Relaxed surfaces of CuTiTe2 (P21/m)

Miller indices refer to the conventional cell with roughly a = 6.8 Å, b = 4.0 Å, c = 7.2 Å, beta = 108.0°. A slab's termination, or an adsorbate's site, needn't be the most stable one. Unless it was free, the lattice is the bulk crystal's, which may come from another functional.

A (10-1) slab (4 Cu, 8 Te and 4 Ti atoms, net moment 4 μB), relaxed in r2SCAN:
16
Lattice="3.9921 0 0 0 8.188 0 0 0 23.7042" pbc="T T F"
Te 2.994 6.873 7.329
Te 2.994 3.01 7.364
Ti 0.998 4.868 7.968
Cu 2.994 0.816 8.852
Cu 0.998 7.371 9.043
Ti 2.994 3.337 10.14
Te 0.998 1.267 10.57
Te 0.998 5.231 10.615
Te 2.994 3.04 13.134
Te 2.994 7.264 13.09
Ti 0.998 0.971 13.564
Cu 2.994 5.124 14.661
Cu 0.998 3.491 14.852
Ti 2.994 7.628 15.737
Te 0.998 1.297 16.34
Te 0.998 5.622 16.375

A (10-1) slab (4 Cu, 8 Te and 4 Ti atoms, net moment 3.9 μB), relaxed in RPBE:
16
Lattice="4.0452 0 0 0 8.3338 0 0 0 23.871" pbc="T T F"
Te 3.034 6.98 7.347
Te 3.034 3.097 7.382
Ti 1.011 4.963 8.011
Cu 3.034 0.848 8.859
Cu 1.011 7.498 9.102
Ti 3.034 3.386 10.188
Te 1.011 1.309 10.642
Te 1.011 5.296 10.683
Te 3.034 3.078 13.229
Te 3.034 7.424 13.188
Ti 1.011 1 13.683
Cu 3.034 5.222 14.769
Cu 1.011 3.538 15.012
Ti 3.034 7.757 15.86
Te 1.011 1.29 16.489
Te 1.011 5.74 16.524

A (10-1) slab with O added as an adsorbate (8 Cu, 1 O, 16 Te and 8 Ti atoms, net moment 6 μB), relaxed in RPBE with the first 16 atoms held:
33
Lattice="8.0905 0 0 0 8.3338 0 0 0 23.871" pbc="T T F"
Te 3.034 3.097 6.132
Te 7.079 3.097 6.132
Te 3.034 6.98 6.097
Te 7.079 6.98 6.097
Ti 1.011 4.963 6.761
Ti 5.057 4.963 6.761
Cu 3.034 0.848 7.609
Cu 7.079 0.848 7.609
Cu 1.011 7.498 7.852
Cu 5.057 7.498 7.852
Ti 3.034 3.386 8.938
Ti 7.079 3.386 8.938
Te 1.011 1.309 9.392
Te 5.057 1.309 9.392
Te 1.011 5.296 9.433
Te 5.057 5.296 9.433
Te 3.034 3.059 11.911
Te 7.079 3.098 11.987
Te 3.034 7.423 11.95
Te 7.079 7.422 12.108
Ti 0.976 0.975 12.422
Ti 5.092 0.975 12.422
Cu 3.034 5.193 13.473
Cu 1.017 3.537 13.674
Cu 5.051 3.537 13.674
Cu 7.079 5.255 13.71
Ti 3.034 7.687 14.626
Te 1.092 1.303 15.172
Te 4.976 1.303 15.172
Te 1.12 5.587 15.335
Te 4.948 5.587 15.335
Ti 7.079 7.654 15.311
O 7.079 7.594 16.944

A (10-1) slab with O added as an adsorbate (8 Cu, 1 O, 16 Te and 8 Ti atoms, net moment 5.7 μB), relaxed in RPBE with the first 16 atoms held:
33
Lattice="8.0905 0 0 0 8.3338 0 0 0 23.871" pbc="T T F"
Te 3.034 3.097 6.132
Te 7.079 3.097 6.132
Te 3.034 6.98 6.097
Te 7.079 6.98 6.097
Ti 1.011 4.963 6.761
Ti 5.057 4.963 6.761
Cu 3.034 0.848 7.609
Cu 7.079 0.848 7.609
Cu 1.011 7.498 7.852
Cu 5.057 7.498 7.852
Ti 3.034 3.386 8.938
Ti 7.079 3.386 8.938
Te 1.011 1.309 9.392
Te 5.057 1.309 9.392
Te 1.011 5.296 9.433
Te 5.057 5.296 9.433
Te 3.034 3.292 11.842
Te 3.034 7.131 11.857
Te 7.079 2.977 12.061
Te 7.079 7.579 12.128
Ti 1.416 1.039 12.524
Ti 4.652 1.039 12.524
Cu 7.079 5.209 13.483
O 3.034 1.12 13.616
Cu 3.034 5.159 13.654
Cu 0.911 3.46 13.926
Cu 5.157 3.46 13.926
Ti 3.034 7.825 14.601
Ti 7.079 7.615 14.744
Te 1.007 5.694 15.364
Te 5.061 5.694 15.364
Te 0.842 1.173 15.468
Te 5.226 1.173 15.468

A (10-1) slab with O2H added as an adsorbate (8 Cu, 1 H, 2 O, 16 Te and 8 Ti atoms, net moment 5 μB), relaxed in RPBE with the first 16 atoms held:
35
Lattice="8.0905 0 0 0 8.3338 0 0 0 23.871" pbc="T T F"
Te 3.034 3.097 6.132
Te 7.079 3.097 6.132
Te 3.034 6.98 6.097
Te 7.079 6.98 6.097
Ti 1.011 4.963 6.761
Ti 5.057 4.963 6.761
Cu 3.034 0.848 7.609
Cu 7.079 0.848 7.609
Cu 1.011 7.498 7.852
Cu 5.057 7.498 7.852
Ti 3.034 3.386 8.938
Ti 7.079 3.386 8.938
Te 1.011 1.309 9.392
Te 5.057 1.309 9.392
Te 1.011 5.296 9.433
Te 5.057 5.296 9.433
Te 7.131 3.06 11.917
Te 7.141 7.482 12.002
Te 3.08 3.173 12.053
Te 3.015 7.443 12.149
Ti 4.963 0.949 12.423
Ti 1.169 1.111 12.393
Cu 7.12 5.183 13.408
Cu 5.122 3.392 13.774
Cu 1.138 3.648 13.831
Cu 3.131 5.524 14.002
Ti 7.006 7.608 14.67
Te 0.826 1.286 15.022
Te 5.005 1.103 15.226
Te 5.37 5.443 15.346
Te 0.982 5.688 15.526
Ti 2.948 7.661 16.63
O 3.95 6.834 17.622
O 1.915 0.271 17.833
H 2.103 0.145 18.778

A (10-1) slab with O2H added as an adsorbate (8 Cu, 1 H, 2 O, 16 Te and 8 Ti atoms, net moment 6.4 μB), relaxed in RPBE with the first 16 atoms held:
35
Lattice="8.0905 0 0 0 8.3338 0 0 0 23.871" pbc="T T F"
Te 3.034 3.097 6.132
Te 7.079 3.097 6.132
Te 3.034 6.98 6.097
Te 7.079 6.98 6.097
Ti 1.011 4.963 6.761
Ti 5.057 4.963 6.761
Cu 3.034 0.848 7.609
Cu 7.079 0.848 7.609
Cu 1.011 7.498 7.852
Cu 5.057 7.498 7.852
Ti 3.034 3.386 8.938
Ti 7.079 3.386 8.938
Te 1.011 1.309 9.392
Te 5.057 1.309 9.392
Te 1.011 5.296 9.433
Te 5.057 5.296 9.433
Te 7.087 3.086 11.915
Te 7.089 7.402 11.916
Te 3.032 3.092 11.991
Te 3.038 7.466 12.213
Ti 0.967 0.997 12.444
Ti 5.118 0.997 12.425
Cu 7.062 5.21 13.46
Cu 1.009 3.538 13.697
Cu 5.061 3.545 13.671
Cu 3.046 5.236 13.662
Ti 7.051 7.747 14.589
Ti 3.071 7.666 15.148
Te 0.949 1.316 15.186
Te 5.107 1.338 15.188
Te 0.917 5.645 15.274
Te 5.164 5.621 15.302
O 2.98 7.5 16.938
H 2.012 6.127 17.774
O 2.606 6.836 18.127

A (10-1) slab (8 Cu, 16 Te and 8 Ti atoms, net moment 7.8 μB), relaxed in RPBE with the first 16 atoms held:
32
Lattice="8.0905 0 0 0 8.3338 0 0 0 23.871" pbc="T T F"
Te 3.034 3.097 6.132
Te 7.079 3.097 6.132
Te 3.034 6.98 6.097
Te 7.079 6.98 6.097
Ti 1.011 4.963 6.761
Ti 5.057 4.963 6.761
Cu 3.034 0.848 7.609
Cu 7.079 0.848 7.609
Cu 1.011 7.498 7.852
Cu 5.057 7.498 7.852
Ti 3.034 3.386 8.938
Ti 7.079 3.386 8.938
Te 1.011 1.309 9.392
Te 5.057 1.309 9.392
Te 1.011 5.296 9.433
Te 5.057 5.296 9.433
Te 3.039 7.424 11.945
Te 7.086 7.423 11.942
Te 3.038 3.077 11.99
Te 7.085 3.076 11.988
Ti 1.012 1.001 12.448
Ti 5.064 0.999 12.446
Cu 3.04 5.218 13.528
Cu 7.088 5.223 13.52
Cu 1.014 3.537 13.777
Cu 5.066 3.537 13.77
Ti 3.043 7.754 14.614
Ti 7.088 7.76 14.615
Te 1.021 1.285 15.253
Te 5.064 1.285 15.251
Te 1.019 5.741 15.285
Te 5.065 5.738 15.28
